Relaxed structures: P63mc GaN(10-10) on P-3m1 MgO2H2(0001)

1 cell of GaN(10-10) on 2 of MgO2H2(0001), with [1-210] along [11-20]; the film is strained by +4.3% and −2.0% in the plane and −0.2% along its normal. The learned potential PET-MAD placed the film on the substrate, for up to three pairs of terminations. DFT then relaxed up to 6 Å on each side of the interface, with the rest of the substrate held and the rest of the film rigid, and the same atoms of each slab alone.

The strained slab of P63mc GaN(10-10) alone (14 Ga and 14 N atoms), relaxed in r2SCAN+rVV10:
28
Lattice="3.1197 0 0 0 5.4035 0 0 0 30.72" pbc="T T F"
N 0.187 4.978 6.705
Ga 0.186 3.179 6.948
Ga 1.746 0.277 7.482
N 1.746 2.272 7.551
Ga 1.746 3.026 9.447
N 1.746 5.005 9.404
Ga 0.186 0.287 10.308
N 0.186 2.294 10.324
Ga 0.187 3.006 12.148
N 0.185 5.005 12.143
Ga 1.745 0.304 13.072
N 1.747 2.301 13.077
Ga 1.747 3.006 14.898
N 1.745 5.005 14.893
Ga 0.185 0.304 15.821
N 0.187 2.301 15.826
Ga 0.187 3.006 17.647
N 0.185 5.005 17.642
Ga 1.745 0.304 18.57
N 1.747 2.301 18.576
Ga 1.748 2.99 20.406
N 1.745 4.995 20.396
Ga 0.186 0.326 21.265
N 0.188 2.302 21.318
Ga 0.19 2.978 23.232
N 0.188 4.974 23.167
Ga 1.748 0.479 23.765
N 1.748 2.276 24.02
